Relaxed structures from a DFT study of Al(Me-amd)(CH3)2 adsorbed on Al-terminated RuAl(100)

They can include metastable forms and reference structures, such as a clean host or a free molecule. Learned potentials proposed many of the starting structures, and made any amorphous part.

A slab (Al49C6H15N2Ru36), relaxed in rev-vdW-DF2 with the first 48 atoms held:
108
Lattice="10.7907 0 0 -4.1503 9.9606 0 0 0 27.5" pbc="T T F"
Al 0 0 6
Al 4.15 0.83 6
Al 8.3 1.66 6
Al 1.66 2.49 6
Al 5.81 3.32 6
Al -0.83 4.15 6
Al 3.32 4.98 6
Al 7.471 5.81 6
Al 0.83 6.64 6
Al 4.98 7.471 6
Al -1.66 8.3 6
Al 2.49 9.131 6
Ru 2.075 0.415 7.496
Ru 6.225 1.245 7.496
Ru -0.415 2.075 7.496
Ru 3.735 2.905 7.496
Ru 7.886 3.735 7.496
Ru 1.245 4.565 7.496
Ru 5.395 5.395 7.496
Ru -1.245 6.225 7.496
Ru 2.905 7.056 7.496
Ru 7.055 7.886 7.496
Ru 0.415 8.716 7.496
Ru 4.565 9.546 7.496
Al 0 0 8.993
Al 4.15 0.83 8.993
Al 8.3 1.66 8.993
Al 1.66 2.49 8.993
Al 5.81 3.32 8.993
Al -0.83 4.15 8.993
Al 3.32 4.98 8.993
Al 7.471 5.81 8.993
Al 0.83 6.64 8.993
Al 4.98 7.471 8.993
Al -1.66 8.3 8.993
Al 2.49 9.131 8.993
Ru 2.075 0.415 10.489
Ru 6.225 1.245 10.489
Ru -0.415 2.075 10.489
Ru 3.735 2.905 10.489
Ru 7.886 3.735 10.489
Ru 1.245 4.565 10.489
Ru 5.395 5.395 10.489
Ru -1.245 6.225 10.489
Ru 2.905 7.056 10.489
Ru 7.055 7.886 10.489
Ru 0.415 8.716 10.489
Ru 4.565 9.546 10.489
Al 7.459 5.821 11.95
Al -1.669 8.303 11.946
Al 4.152 0.833 11.957
Al 8.309 1.629 11.994
Al 1.654 2.482 11.958
Al 5.808 3.316 11.961
Al -0.824 4.129 11.957
Al 3.326 4.996 11.965
Al 0.852 6.643 11.957
Al 4.964 7.5 12.007
Al 2.528 9.132 12.009
Al 6.601 9.959 12.005
Ru 2.062 0.41 13.509
Ru 6.226 1.236 13.53
Ru 3.734 2.912 13.505
Ru 7.884 3.762 13.481
Ru 1.248 4.558 13.487
Ru 5.397 5.394 13.532
Ru -1.24 6.211 13.487
Ru 7.042 7.895 13.496
Ru 0.404 8.708 13.483
Ru -0.406 2.046 13.553
Ru 2.931 7.071 13.571
Ru 4.551 9.562 13.912
Al 4.131 0.83 14.746
Al 0.831 6.62 14.749
Al -1.656 8.279 14.73
Al 8.282 1.812 14.802
Al 1.666 2.496 14.772
Al 5.811 3.313 14.777
Al -0.817 4.14 14.771
Al 3.308 4.98 14.779
Al 7.484 5.834 14.764
Al 5.066 7.394 14.928
Al 2.315 9.085 14.919
Al -4.036 9.918 14.981
Al 4.252 9.588 16.499
H 1.453 8.436 17.007
N -3.804 9.416 16.974
N 5.226 7.9 17.076
C 2.273 9.146 17.208
H 1.558 1.133 17.262
H 3.574 6.667 17.421
H 5.968 0.147 17.487
C 6.439 8.361 17.55
H -1.753 9.573 17.603
C 1.427 0.133 17.698
H 9.607 1.69 17.696
C 8.696 1.091 17.845
H 5.119 5.881 17.785
H 7.842 1.789 17.891
C 4.569 6.835 17.854
H 2.75 8.742 18.12
H 6.98 6.572 18.597
C 7.088 7.659 18.708
H 1.184 0.251 18.766
H 8.765 0.623 18.846
H -2.636 7.896 18.776
H 4.448 7.106 18.916
H 6.611 7.937 19.663

A slab (Al49C6H15N2Ru36), relaxed in rev-vdW-DF2 with the first 48 atoms held:
108
Lattice="10.7907 0 0 -4.1503 9.9606 0 0 0 27.5" pbc="T T F"
Al 0 0 6
Al 4.15 0.83 6
Al 8.3 1.66 6
Al 1.66 2.49 6
Al 5.81 3.32 6
Al -0.83 4.15 6
Al 3.32 4.98 6
Al 7.471 5.81 6
Al 0.83 6.64 6
Al 4.98 7.471 6
Al -1.66 8.3 6
Al 2.49 9.131 6
Ru 2.075 0.415 7.496
Ru 6.225 1.245 7.496
Ru -0.415 2.075 7.496
Ru 3.735 2.905 7.496
Ru 7.886 3.735 7.496
Ru 1.245 4.565 7.496
Ru 5.395 5.395 7.496
Ru -1.245 6.225 7.496
Ru 2.905 7.056 7.496
Ru 7.055 7.886 7.496
Ru 0.415 8.716 7.496
Ru 4.565 9.546 7.496
Al 0 0 8.993
Al 4.15 0.83 8.993
Al 8.3 1.66 8.993
Al 1.66 2.49 8.993
Al 5.81 3.32 8.993
Al -0.83 4.15 8.993
Al 3.32 4.98 8.993
Al 7.471 5.81 8.993
Al 0.83 6.64 8.993
Al 4.98 7.471 8.993
Al -1.66 8.3 8.993
Al 2.49 9.131 8.993
Ru 2.075 0.415 10.489
Ru 6.225 1.245 10.489
Ru -0.415 2.075 10.489
Ru 3.735 2.905 10.489
Ru 7.886 3.735 10.489
Ru 1.245 4.565 10.489
Ru 5.395 5.395 10.489
Ru -1.245 6.225 10.489
Ru 2.905 7.056 10.489
Ru 7.055 7.886 10.489
Ru 0.415 8.716 10.489
Ru 4.565 9.546 10.489
Al 0.066 0.04 11.988
Al 4.143 0.816 11.988
Al 8.306 1.744 11.988
Al 1.64 2.479 11.994
Al 5.827 3.319 11.983
Al -0.831 4.126 12.008
Al 3.32 4.963 11.96
Al 7.468 5.801 11.976
Al 0.808 6.643 11.964
Al 5.001 7.424 11.955
Al -1.646 8.311 11.987
Al 2.43 9.135 11.958
Ru 4.573 9.581 13.276
Ru 2.905 7.064 13.437
Ru 3.759 2.901 13.505
Ru 1.231 4.561 13.532
Ru 5.376 5.409 13.549
Ru -1.25 6.236 13.52
Ru 7.019 7.892 13.528
Ru 2.057 0.398 13.567
Ru 6.248 1.206 13.573
Ru 7.893 3.734 13.564
Ru 0.456 8.72 13.586
Ru -0.414 2.073 13.791
Al 4.15 0.827 14.809
Al 1.766 2.496 14.805
Al 5.828 3.318 14.793
Al 3.3 5.004 14.766
Al 7.444 5.83 14.776
Al 0.862 6.642 14.776
Al 4.901 7.544 14.85
Al -1.671 8.295 14.799
Al 8.239 1.594 14.918
Al -0.873 4.269 14.931
Al 2.693 9.088 14.893
Al 6.501 9.83 14.942
N 4.145 8.64 16.372
Al -0.416 2.249 16.477
C 5.228 9.678 16.707
N 8.817 1.117 16.806
H -1.622 5.015 16.998
H 2.794 7.224 17.145
C -0.913 4.195 17.199
H 1.819 1.185 17.547
H 1.948 2.955 17.455
C 3.573 7.906 17.528
C 1.242 2.118 17.62
H 0.006 4.644 17.603
H 6.93 0.73 17.72
H 7.499 2.403 17.848
H 6.413 8.256 17.829
C 7.829 1.352 17.875
H -1.403 3.655 18.035
C 5.969 9.255 17.974
H 4.318 7.287 18.054
H -3.997 9.942 18.193
H 3.102 8.573 18.267
H 0.905 2.23 18.669
H 8.236 1.142 18.879
H 5.335 9.202 18.877

A slab (Al49C6H15N2Ru36), relaxed in rev-vdW-DF2 with the first 48 atoms held:
108
Lattice="10.7907 0 0 -4.1503 9.9606 0 0 0 27.5" pbc="T T F"
Al 0 0 6
Al 4.15 0.83 6
Al 8.3 1.66 6
Al 1.66 2.49 6
Al 5.81 3.32 6
Al -0.83 4.15 6
Al 3.32 4.98 6
Al 7.471 5.81 6
Al 0.83 6.64 6
Al 4.98 7.471 6
Al -1.66 8.3 6
Al 2.49 9.131 6
Ru 2.075 0.415 7.496
Ru 6.225 1.245 7.496
Ru -0.415 2.075 7.496
Ru 3.735 2.905 7.496
Ru 7.886 3.735 7.496
Ru 1.245 4.565 7.496
Ru 5.395 5.395 7.496
Ru -1.245 6.225 7.496
Ru 2.905 7.056 7.496
Ru 7.055 7.886 7.496
Ru 0.415 8.716 7.496
Ru 4.565 9.546 7.496
Al 0 0 8.993
Al 4.15 0.83 8.993
Al 8.3 1.66 8.993
Al 1.66 2.49 8.993
Al 5.81 3.32 8.993
Al -0.83 4.15 8.993
Al 3.32 4.98 8.993
Al 7.471 5.81 8.993
Al 0.83 6.64 8.993
Al 4.98 7.471 8.993
Al -1.66 8.3 8.993
Al 2.49 9.131 8.993
Ru 2.075 0.415 10.489
Ru 6.225 1.245 10.489
Ru -0.415 2.075 10.489
Ru 3.735 2.905 10.489
Ru 7.886 3.735 10.489
Ru 1.245 4.565 10.489
Ru 5.395 5.395 10.489
Ru -1.245 6.225 10.489
Ru 2.905 7.056 10.489
Ru 7.055 7.886 10.489
Ru 0.415 8.716 10.489
Ru 4.565 9.546 10.489
Al 7.462 5.812 11.946
Al 4.148 0.826 11.962
Al 8.306 1.64 11.957
Al 1.666 2.506 11.965
Al 5.799 3.331 11.95
Al -0.808 4.153 11.957
Al 3.305 5.011 12.007
Al 0.868 6.641 12.009
Al 4.941 7.469 12.005
Al -1.658 8.304 11.957
Al 2.499 9.1 11.994
Al 6.635 9.953 11.958
Ru 2.074 0.422 13.505
Ru 6.224 1.273 13.482
Ru -0.412 2.069 13.486
Ru 3.737 2.905 13.532
Ru 7.89 3.722 13.487
Ru 5.383 5.407 13.497
Ru -1.256 6.218 13.483
Ru 7.043 7.881 13.507
Ru 0.415 8.707 13.531
Ru 1.272 4.581 13.571
Ru 4.574 9.518 13.551
Ru 2.89 7.072 13.91
Al -0.83 4.131 14.749
Al 7.475 5.791 14.732
Al -1.68 8.301 14.746
Al 0.006 0.007 14.769
Al 4.151 0.823 14.777
Al 8.314 1.651 14.771
Al 1.648 2.491 14.78
Al 5.824 3.345 14.765
Al 2.473 9.283 14.802
Al 3.408 4.906 14.928
Al 0.655 6.594 14.919
Al 5.093 7.433 14.978
Al 2.59 7.101 16.498
H -0.202 5.936 17.005
N 5.322 6.959 16.972
N 3.578 5.425 17.085
C 0.615 6.649 17.207
H 6.491 8.666 17.259
H 1.944 4.167 17.431
H 0.155 7.607 17.491
C 4.785 5.901 17.555
H 7.369 7.166 17.598
C 6.387 7.663 17.695
H 3.772 9.185 17.686
H 3.501 3.409 17.804
C 2.867 8.578 17.834
C 2.935 4.354 17.866
H 2.006 9.267 17.874
H 1.095 6.243 18.117
H 5.369 4.126 18.6
C 5.44 5.216 18.72
H 6.498 5.485 18.802
H 6.141 7.776 18.763
H 2.938 8.116 18.838
H 2.807 4.629 18.926
H 4.942 5.472 19.67

A slab (Al49C6H15N2Ru36), relaxed in rev-vdW-DF2 with the first 48 atoms held:
108
Lattice="10.7907 0 0 -4.1503 9.9606 0 0 0 27.5" pbc="T T F"
Al 0 0 6
Al 4.15 0.83 6
Al 8.3 1.66 6
Al 1.66 2.49 6
Al 5.81 3.32 6
Al -0.83 4.15 6
Al 3.32 4.98 6
Al 7.471 5.81 6
Al 0.83 6.64 6
Al 4.98 7.471 6
Al -1.66 8.3 6
Al 2.49 9.131 6
Ru 2.075 0.415 7.496
Ru 6.225 1.245 7.496
Ru -0.415 2.075 7.496
Ru 3.735 2.905 7.496
Ru 7.886 3.735 7.496
Ru 1.245 4.565 7.496
Ru 5.395 5.395 7.496
Ru -1.245 6.225 7.496
Ru 2.905 7.056 7.496
Ru 7.055 7.886 7.496
Ru 0.415 8.716 7.496
Ru 4.565 9.546 7.496
Al 0 0 8.993
Al 4.15 0.83 8.993
Al 8.3 1.66 8.993
Al 1.66 2.49 8.993
Al 5.81 3.32 8.993
Al -0.83 4.15 8.993
Al 3.32 4.98 8.993
Al 7.471 5.81 8.993
Al 0.83 6.64 8.993
Al 4.98 7.471 8.993
Al -1.66 8.3 8.993
Al 2.49 9.131 8.993
Ru 2.075 0.415 10.489
Ru 6.225 1.245 10.489
Ru -0.415 2.075 10.489
Ru 3.735 2.905 10.489
Ru 7.886 3.735 10.489
Ru 1.245 4.565 10.489
Ru 5.395 5.395 10.489
Ru -1.245 6.225 10.489
Ru 2.905 7.056 10.489
Ru 7.055 7.886 10.489
Ru 0.415 8.716 10.489
Ru 4.565 9.546 10.489
Al 7.465 5.817 11.946
Al -1.674 8.307 11.95
Al 10.757 0.003 12.007
Al 4.154 0.834 11.961
Al 8.314 1.625 12.009
Al 1.648 2.479 11.965
Al 5.809 3.317 11.957
Al -0.824 4.129 11.957
Al 3.325 4.989 11.958
Al 0.852 6.643 11.957
Al 4.967 7.508 12.005
Al 2.523 9.134 11.994
Ru 2.077 0.413 13.532
Ru 6.234 1.248 13.531
Ru 3.729 2.904 13.505
Ru 7.889 3.748 13.483
Ru 1.253 4.565 13.487
Ru 5.395 5.409 13.508
Ru -1.23 6.226 13.487
Ru 7.041 7.894 13.496
Ru 0.39 8.706 13.481
Ru -0.419 2.045 13.571
Ru 2.935 7.059 13.553
Ru 4.545 9.553 13.912
Al 5.803 3.338 14.746
Al -0.811 4.158 14.749
Al 7.492 5.815 14.73
Al 4.157 0.832 14.777
Al 1.656 2.501 14.779
Al 3.317 4.973 14.772
Al 0.844 6.632 14.771
Al -1.677 8.279 14.764
Al 2.343 9.089 14.802
Al 8.276 1.839 14.919
Al -4.047 9.91 14.928
Al 5.063 7.381 14.98
Al 4.406 9.819 16.5
H 8.545 2.884 17.006
N 5.614 7.359 16.973
N 6.339 9.566 17.077
C 8.205 1.854 17.208
H 4.524 5.6 17.265
H 0.205 1.604 17.424
H 7.142 1.905 17.489
C 6.381 8.268 17.548
H 6.253 5.402 17.595
C 5.403 6.1 17.697
H 2.963 7.915 17.696
H 1.523 0.477 17.784
C 3.167 8.985 17.845
C 0.432 0.62 17.855
H 2.196 9.506 17.892
H 8.762 1.57 18.12
H -2.547 8.454 18.59
C 7.281 7.935 18.703
H 5.208 6.279 18.766
H 7.474 6.86 18.765
H 3.627 9.1 18.847
H 0.136 0.625 18.918
H 6.844 8.264 19.66

A slab (Al49C6H15N2Ru36), relaxed in rev-vdW-DF2 with the first 48 atoms held:
108
Lattice="10.7907 0 0 -4.1503 9.9606 0 0 0 27.5" pbc="T T F"
Al 0 0 6
Al 4.15 0.83 6
Al 8.3 1.66 6
Al 1.66 2.49 6
Al 5.81 3.32 6
Al -0.83 4.15 6
Al 3.32 4.98 6
Al 7.471 5.81 6
Al 0.83 6.64 6
Al 4.98 7.471 6
Al -1.66 8.3 6
Al 2.49 9.131 6
Ru 2.075 0.415 7.496
Ru 6.225 1.245 7.496
Ru -0.415 2.075 7.496
Ru 3.735 2.905 7.496
Ru 7.886 3.735 7.496
Ru 1.245 4.565 7.496
Ru 5.395 5.395 7.496
Ru -1.245 6.225 7.496
Ru 2.905 7.056 7.496
Ru 7.055 7.886 7.496
Ru 0.415 8.716 7.496
Ru 4.565 9.546 7.496
Al 0 0 8.993
Al 4.15 0.83 8.993
Al 8.3 1.66 8.993
Al 1.66 2.49 8.993
Al 5.81 3.32 8.993
Al -0.83 4.15 8.993
Al 3.32 4.98 8.993
Al 7.471 5.81 8.993
Al 0.83 6.64 8.993
Al 4.98 7.471 8.993
Al -1.66 8.3 8.993
Al 2.49 9.131 8.993
Ru 2.075 0.415 10.489
Ru 6.225 1.245 10.489
Ru -0.415 2.075 10.489
Ru 3.735 2.905 10.489
Ru 7.886 3.735 10.489
Ru 1.245 4.565 10.489
Ru 5.395 5.395 10.489
Ru -1.245 6.225 10.489
Ru 2.905 7.056 10.489
Ru 7.055 7.886 10.489
Ru 0.415 8.716 10.489
Ru 4.565 9.546 10.489
Al 7.461 5.82 11.948
Al 4.16 0.85 11.961
Al 8.303 1.621 11.989
Al 1.665 2.498 11.961
Al 5.803 3.3 11.961
Al -0.813 4.149 11.958
Al 3.315 4.988 11.98
Al 0.842 6.638 11.961
Al 4.969 7.498 12.007
Al -1.672 8.296 11.95
Al 2.522 9.134 12.007
Al 6.605 9.953 11.987
Ru 2.082 0.418 13.481
Ru 6.236 1.223 13.535
Ru -0.422 2.065 13.511
Ru 7.893 3.742 13.475
Ru 1.269 4.568 13.53
Ru 5.386 5.367 13.494
Ru -1.25 6.221 13.494
Ru 2.918 7.071 13.531
Ru 7.036 7.888 13.516
Ru 0.391 8.722 13.49
Ru 3.726 2.938 13.556
Ru 4.547 9.515 14
Al 7.471 5.801 14.735
Al 0.83 6.638 14.743
Al 0.119 0.024 14.819
Al 4.142 0.856 14.759
Al 8.28 1.787 14.821
Al 1.649 2.486 14.772
Al 5.817 3.313 14.775
Al -0.809 4.155 14.771
Al -1.669 8.29 14.763
Al 5.026 7.273 14.925
Al 2.305 9.074 14.933
Al 3.333 5.051 14.951
Al 4.303 9.297 16.561
N 4.928 7.244 16.939
H 1.307 8.892 16.929
N 3.385 5.442 16.964
H 6.885 8.029 17.049
H 2.082 3.808 17.118
C 2.317 9.183 17.274
C 4.079 6.355 17.606
C 6.243 7.349 17.627
H 6.347 0.224 17.719
H 6.743 6.363 17.651
C 2.504 4.583 17.771
C 9.281 0.372 18.05
H 10.378 0.464 17.982
H 8.882 1.403 18.032
H 2.525 8.47 18.09
H 1.659 5.15 18.195
H 3.05 4.089 18.59
H 6.169 7.739 18.652
H 4.889 9.917 19.044
C 3.985 6.469 19.109
H 2.942 6.373 19.441
H 4.368 7.432 19.46
H 4.556 5.668 19.609
